Relaxed structures: Fm-3m HfN(100) on I4/mmm SnF4(001)

8 cells of HfN(100) on 5 of SnF4(001), with [010] along [120]; the film is strained by +0.7% and +0.7% in the plane and +0.0% along its normal. The learned potential PET-MAD placed the film on the substrate, for up to three pairs of terminations. DFT then relaxed up to 6 Å on each side of the interface, with the rest of the substrate held and the rest of the film rigid, and the same atoms of each slab alone.

The interface (100 F, 48 Hf, 48 N and 25 Sn atoms), relaxed in r2SCAN+rVV10:
221
Lattice="4.0647 8.1294 0 -8.1294 4.0647 0 0 0 46.08" pbc="T T F"
F -4.076 4.065 6.645
F -0.011 4.065 6.645
F -4.076 8.13 6.645
F -0.011 8.13 6.645
F 4.053 8.13 6.645
F -0.002 2.03 8.508
F -6.101 4.061 8.508
Sn -4.068 4.061 8.523
F -2.037 4.061 8.508
Sn -0.004 4.061 8.523
F 2.028 4.061 8.508
F -4.066 6.095 8.508
F -0.002 6.095 8.508
Sn -4.068 8.126 8.523
F -2.037 8.126 8.508
Sn -0.004 8.126 8.523
F 2.028 8.126 8.508
Sn 4.061 8.126 8.523
F -4.066 10.159 8.508
F -0.002 10.159 8.508
F -0.004 0.003 10.413
F -4.069 4.067 10.413
F -0.004 4.067 10.413
F -4.069 8.132 10.413
F -0.004 8.132 10.413
F -2.034 2.034 10.546
F -6.099 6.099 10.546
F -2.034 6.099 10.546
F 2.03 6.099 10.546
F -2.034 10.163 10.546
F -4.065 2.032 12.437
Sn -2.032 2.032 12.437
F 0 2.032 12.437
F -6.097 4.065 12.437
F -2.032 4.065 12.437
F 2.032 4.065 12.437
Sn -6.097 6.097 12.437
F -4.065 6.097 12.437
Sn -2.032 6.097 12.437
F 0 6.097 12.437
Sn 2.032 6.097 12.437
F -2.032 8.129 12.437
F 2.032 8.129 12.437
F -4.065 10.162 12.437
Sn -2.032 10.162 12.437
F 0 0 14.34
F -2.032 2.032 14.337
F -4.065 4.065 14.34
F 0 4.065 14.34
F -6.097 6.097 14.337
F -2.032 6.097 14.337
F 2.032 6.097 14.337
F -4.065 8.129 14.34
F 0 8.129 14.34
F -2.032 10.162 14.337
Sn 0 0 16.24
F -4.065 2.032 16.24
F 0 2.032 16.24
F -6.097 4.065 16.24
Sn -4.065 4.065 16.24
F -2.032 4.065 16.24
Sn 0 4.065 16.24
F 2.032 4.065 16.24
F -4.065 6.097 16.24
F 0 6.097 16.24
Sn -4.065 8.129 16.24
F -2.032 8.129 16.24
Sn 0 8.129 16.24
F 2.032 8.129 16.24
F -4.065 10.162 16.24
F 0 0 18.14
F -2.032 2.032 18.143
F -4.065 4.065 18.14
F 0 4.065 18.14
F -6.097 6.097 18.143
F -2.032 6.097 18.143
F 2.032 6.097 18.143
F -4.065 8.129 18.14
F 0 8.129 18.14
F -2.032 10.162 18.143
F -4.065 2.032 20.043
Sn -2.032 2.032 20.043
F 0 2.032 20.043
F -6.097 4.065 20.043
F -2.032 4.065 20.043
F 2.032 4.065 20.043
Sn -6.097 6.097 20.043
F -4.065 6.097 20.043
Sn -2.032 6.097 20.043
F 0 6.097 20.043
Sn 2.032 6.097 20.043
F -2.032 8.129 20.043
F 2.032 8.129 20.043
F -4.065 10.162 20.043
Sn -2.032 10.162 20.043
F -0.17 0.149 21.741
F -3.925 4.137 21.853
F -2.28 2.002 22.003
F -0.006 3.659 21.975
F -6.067 6.062 21.958
F -1.925 6.079 21.959
F 2.16 6.135 21.97
F -3.947 7.803 22.046
F -2.069 10.333 21.965
F -0.627 8.375 22.881
Sn -3.793 3.075 23.478
Sn -4.189 11.467 23.498
F 0.327 5.522 23.697
Sn 0.24 3.446 23.851
Sn -3.901 7.326 23.893
F -5.888 7.856 23.944
F 0.174 1.508 24.073
F -1.676 3.78 24.225
F -4.32 5.448 24.192
F 1.663 7.949 24.195
F -3.144 9.052 24.299
Sn -0.167 7.33 24.41
F -2.058 6.627 24.568
F 0.645 3.272 25.896
F -6.15 3.766 25.925
F -0.751 8.641 25.874
F -2.161 1.81 25.983
F 0.056 6.108 26.024
F 2.944 6.631 26.001
F -4.252 7.485 25.959
Hf -2.116 1.757 27.906
Hf -6.18 3.789 27.86
Hf 2.962 6.826 27.922
Hf 0.918 2.792 27.968
Hf -4.152 7.845 27.994
Hf -1.09 8.859 27.997
N -0.081 0.743 28.071
N -4.153 2.777 28.087
N -1.123 3.809 28.109
Hf -3.134 4.805 28.133
N 1.949 4.796 28.121
N -5.185 5.807 28.09
Hf -0.084 5.817 28.079
N -2.118 6.828 28.087
N 0.955 7.859 28.133
N -3.118 9.864 28.078
N -2.117 1.759 30.204
N 0.925 2.776 30.165
N -6.184 3.782 30.183
N -3.136 4.806 30.202
N -0.084 5.821 30.222
N 2.969 6.831 30.212
N -4.149 7.844 30.181
N -1.095 8.861 30.179
Hf -0.077 0.727 30.334
Hf -4.171 2.755 30.346
Hf -5.21 5.806 30.346
Hf -3.131 9.904 30.338
Hf -1.093 3.753 30.36
Hf 1.967 4.802 30.352
Hf -2.12 6.862 30.357
Hf 0.967 7.873 30.35
Hf -2.115 1.758 32.525
Hf 0.934 2.768 32.505
Hf -6.179 3.786 32.52
Hf -3.135 4.803 32.503
Hf -0.088 5.815 32.513
Hf 2.97 6.834 32.524
Hf -4.147 7.845 32.506
Hf -1.101 8.868 32.505
N -0.085 0.732 32.611
N -4.148 2.768 32.616
N -1.099 3.783 32.62
N 1.951 4.807 32.619
N -5.165 5.816 32.618
N -2.114 6.835 32.618
N 0.936 7.849 32.616
N -3.135 9.887 32.613
Hf -0.083 0.737 34.799
N -2.115 1.753 34.799
Hf -4.147 2.769 34.799
N 0.933 2.769 34.799
N -6.18 3.785 34.799
Hf -1.099 3.785 34.799
N -3.131 4.801 34.799
Hf 1.95 4.801 34.799
Hf -5.164 5.818 34.799
N -0.083 5.818 34.799
Hf -2.115 6.834 34.799
N 2.966 6.834 34.799
N -4.147 7.85 34.799
Hf 0.933 7.85 34.799
N -1.099 8.866 34.799
Hf -3.131 9.882 34.799
Hf -2.112 1.753 37.045
Hf 0.936 2.769 37.045
Hf -6.177 3.785 37.045
Hf -3.129 4.801 37.045
Hf -0.08 5.817 37.045
Hf 2.968 6.833 37.045
Hf -4.145 7.85 37.045
Hf -1.096 8.866 37.045
N -0.079 0.737 37.068
N -4.144 2.769 37.068
N -1.096 3.785 37.068
N 1.953 4.802 37.068
N -5.16 5.818 37.068
N -2.112 6.834 37.068
N 0.937 7.85 37.068
N -3.128 9.883 37.068
Hf -0.077 0.737 39.199
Hf -4.142 2.77 39.199
Hf -1.094 3.786 39.199
Hf 1.955 4.802 39.199
Hf -5.158 5.818 39.199
Hf -2.11 6.834 39.199
Hf 0.939 7.851 39.199
Hf -3.126 9.883 39.199
N -2.109 1.754 39.395
N 0.94 2.77 39.395
N -6.173 3.786 39.395
N -3.125 4.803 39.395
N -0.076 5.819 39.395
N 2.972 6.835 39.395
N -4.141 7.851 39.395
N -1.092 8.867 39.395

The strained slab of Fm-3m HfN(100) alone (48 Hf and 48 N atoms), relaxed in r2SCAN+rVV10:
96
Lattice="4.0647 8.1294 0 -8.1294 4.0647 0 0 0 25.6" pbc="T T F"
N -0.078 0.736 7.137
N -4.143 2.769 7.137
N -1.094 3.785 7.137
N 1.955 4.801 7.137
N -5.159 5.817 7.137
N -2.11 6.833 7.137
N 0.939 7.849 7.137
N -3.127 9.882 7.137
Hf -2.111 1.753 7.31
Hf 0.938 2.769 7.31
Hf -6.175 3.785 7.31
Hf -3.126 4.801 7.31
Hf -0.078 5.817 7.31
Hf 2.97 6.833 7.31
Hf -4.143 7.849 7.31
Hf -1.094 8.866 7.31
N -2.111 1.753 9.397
N 0.938 2.769 9.397
N -6.175 3.785 9.397
N -3.127 4.801 9.397
N -0.079 5.817 9.397
N 2.97 6.833 9.397
N -4.143 7.85 9.397
N -1.095 8.866 9.397
Hf -0.078 0.738 9.493
Hf -4.144 2.768 9.493
Hf -1.094 3.784 9.493
Hf 1.954 4.8 9.493
Hf -5.16 5.818 9.493
Hf -2.111 6.835 9.493
Hf 0.938 7.851 9.493
Hf -3.126 9.882 9.493
Hf -2.111 1.753 11.634
Hf 0.938 2.77 11.634
Hf -6.176 3.785 11.634
Hf -3.127 4.802 11.634
Hf -0.079 5.818 11.634
Hf 2.97 6.834 11.634
Hf -4.143 7.85 11.634
Hf -1.095 8.866 11.634
N -0.079 0.737 11.741
N -4.143 2.77 11.741
N -1.095 3.786 11.741
N 1.954 4.802 11.741
N -5.16 5.818 11.741
N -2.111 6.834 11.741
N 0.938 7.85 11.741
N -3.127 9.883 11.741
Hf -0.079 0.737 13.921
N -2.111 1.753 13.921
Hf -4.143 2.769 13.921
N 0.937 2.769 13.921
N -6.176 3.786 13.921
Hf -1.095 3.786 13.921
N -3.127 4.802 13.921
Hf 1.954 4.802 13.921
Hf -5.16 5.818 13.921
N -0.079 5.818 13.921
Hf -2.111 6.834 13.921
N 2.97 6.834 13.921
N -4.143 7.85 13.921
Hf 0.938 7.85 13.921
N -1.095 8.867 13.921
Hf -3.127 9.883 13.921
N -0.075 0.737 16.191
Hf -2.108 1.753 16.168
N -4.14 2.77 16.191
Hf 0.94 2.769 16.168
Hf -6.173 3.785 16.168
N -1.091 3.786 16.191
Hf -3.124 4.801 16.168
N 1.957 4.802 16.191
N -5.156 5.818 16.191
Hf -0.076 5.818 16.168
N -2.108 6.834 16.191
Hf 2.973 6.834 16.168
Hf -4.141 7.85 16.168
N 0.941 7.85 16.191
Hf -1.092 8.866 16.168
N -3.124 9.883 16.191
Hf -0.073 0.738 18.322
Hf -4.138 2.77 18.322
Hf -1.09 3.786 18.322
Hf 1.959 4.802 18.322
Hf -5.154 5.818 18.322
Hf -2.106 6.835 18.322
Hf 0.943 7.851 18.322
Hf -3.122 9.883 18.322
N -2.105 1.754 18.517
N 0.944 2.771 18.517
N -6.169 3.787 18.517
N -3.121 4.803 18.517
N -0.072 5.819 18.517
N 2.976 6.835 18.517
N -4.137 7.851 18.517
N -1.088 8.868 18.517
